Relaxed surfaces of Zr3Cu4Si4 (Immm)

Miller indices refer to the conventional cell with roughly a = 13.1 Å, b = 6.4 Å, c = 3.9 Å. A slab's termination, or an adsorbate's site, needn't be the most stable one. Unless it was free, the lattice is the bulk crystal's, which may come from another functional.

A (121) slab (12 Cu, 12 Si and 9 Zr atoms), relaxed in RPBE:
33
Lattice="7.6207 0 0 -2.8043 9.0385 0 0 0 21.3341" pbc="T T F"
Cu -0.628 3.464 7.63
Si -0.161 5.756 7.773
Si 3.666 7.023 7.826
Cu 1.355 7.611 7.968
Zr 6.041 0.634 8.171
Cu 3.258 1.185 8.184
Si 0.978 1.896 8.314
Zr 2.232 4.544 8.353
Cu 5.196 5.359 8.417
Si 4.737 3.024 8.614
Zr -1.478 8.09 8.612
Cu 0.47 6.419 10.03
Si 1.001 8.781 10.169
Si -0.002 0.893 10.338
Zr -0.413 3.706 10.381
Cu 4.365 4.302 10.641
Cu 5.322 1.564 10.693
Zr 3.441 7.452 10.667
Zr 2.479 2.159 10.953
Si 2.068 4.973 10.996
Si -1.74 6.123 11.165
Cu -1.209 8.485 11.304
Si 4.949 2.842 12.72
Zr 0.739 6.814 12.722
Cu 4.49 0.507 12.917
Zr -0.167 1.322 12.981
Si 1.088 3.97 13.02
Cu -1.192 4.681 13.15
Zr 3.646 5.232 13.163
Cu -2.094 7.293 13.366
Si 3.216 7.881 13.508
Si 2.227 0.11 13.561
Cu 2.693 2.402 13.704

A (121) slab with H added as an adsorbate (12 Cu, 1 H, 12 Si and 9 Zr atoms), relaxed in RPBE with the first 17 atoms held:
34
Lattice="7.6207 0 0 -2.8043 9.0385 0 0 0 21.3341" pbc="T T F"
Cu -0.628 3.464 6.38
Si -0.161 5.756 6.523
Si 3.666 7.023 6.576
Cu 1.355 7.611 6.718
Zr 6.041 0.634 6.921
Cu 3.258 1.185 6.934
Si 0.978 1.896 7.064
Zr 2.232 4.544 7.103
Cu 5.196 5.359 7.167
Si 4.737 3.024 7.364
Zr -1.478 8.09 7.362
Cu 0.47 6.419 8.78
Si 1.001 8.781 8.919
Si -0.002 0.893 9.088
Zr -0.413 3.706 9.131
Cu 5.322 1.564 9.443
Zr 3.441 7.452 9.417
Cu 4.35 4.293 9.404
Zr 2.462 2.144 9.713
Si 2.064 4.972 9.747
Si -1.735 6.133 9.796
Cu -1.234 8.476 10.082
Zr 0.759 6.826 11.431
Si 4.905 2.826 11.462
Cu 4.458 0.506 11.646
Zr -0.193 1.317 11.736
Si 1.06 3.974 11.78
Cu -1.223 4.658 11.865
Zr 3.605 5.215 11.957
Cu -2.136 7.312 12.147
Si 2.207 0.107 12.324
Si 3.177 7.896 12.255
Cu 2.656 2.403 12.467
H 5.467 5.748 12.894

A (121) slab with H added as an adsorbate (12 Cu, 1 H, 12 Si and 9 Zr atoms), relaxed in RPBE with the first 17 atoms held:
34
Lattice="7.6207 0 0 -2.8043 9.0385 0 0 0 21.3341" pbc="T T F"
Cu -0.628 3.464 6.38
Si -0.161 5.756 6.523
Si 3.666 7.023 6.576
Cu 1.355 7.611 6.718
Zr 6.041 0.634 6.921
Cu 3.258 1.185 6.934
Si 0.978 1.896 7.064
Zr 2.232 4.544 7.103
Cu 5.196 5.359 7.167
Si 4.737 3.024 7.364
Zr -1.478 8.09 7.362
Cu 0.47 6.419 8.78
Si 1.001 8.781 8.919
Si -0.002 0.893 9.088
Zr -0.413 3.706 9.131
Cu 5.322 1.564 9.443
Zr 3.441 7.452 9.417
Cu 4.358 4.315 9.43
Zr 2.472 2.154 9.787
Si 2.07 4.968 9.766
Si -1.734 6.124 9.866
Cu -1.21 8.485 10.062
Si 4.915 2.798 11.431
Zr 0.693 6.779 11.486
Cu 4.447 0.459 11.619
Zr -0.21 1.271 11.733
Si 0.99 3.908 11.661
Cu -1.28 4.673 11.856
Zr 3.537 5.073 12.123
Cu -2.158 7.241 12.054
Si 2.184 0.105 12.329
Si 3.166 7.816 12.25
Cu 2.636 2.441 12.636
H 3.164 3.698 13.62

A (121) slab with H added as an adsorbate (12 Cu, 1 H, 12 Si and 9 Zr atoms), relaxed in RPBE with the first 17 atoms held:
34
Lattice="7.6207 0 0 -2.8043 9.0385 0 0 0 21.3341" pbc="T T F"
Cu -0.628 3.464 6.38
Si -0.161 5.756 6.523
Si 3.666 7.023 6.576
Cu 1.355 7.611 6.718
Zr 6.041 0.634 6.921
Cu 3.258 1.185 6.934
Si 0.978 1.896 7.064
Zr 2.232 4.544 7.103
Cu 5.196 5.359 7.167
Si 4.737 3.024 7.364
Zr -1.478 8.09 7.362
Cu 0.47 6.419 8.78
Si 1.001 8.781 8.919
Si -0.002 0.893 9.088
Zr -0.413 3.706 9.131
Cu 5.322 1.564 9.443
Zr 3.441 7.452 9.417
Cu 4.368 4.304 9.397
Zr 2.476 2.156 9.691
Si 2.066 4.967 9.737
Si -1.74 6.128 9.893
Cu -1.219 8.486 10.074
Si 4.948 2.838 11.476
Zr 0.741 6.794 11.454
Cu 4.472 0.492 11.629
Zr -0.149 1.376 11.74
Si 1.081 3.949 11.751
Cu -1.199 4.682 11.895
Zr 3.631 5.225 11.911
Cu -2.067 7.251 12.135
Si 3.307 7.972 12.175
Si 2.227 0.102 12.328
Cu 2.698 2.397 12.448
H 2.394 6.696 12.892
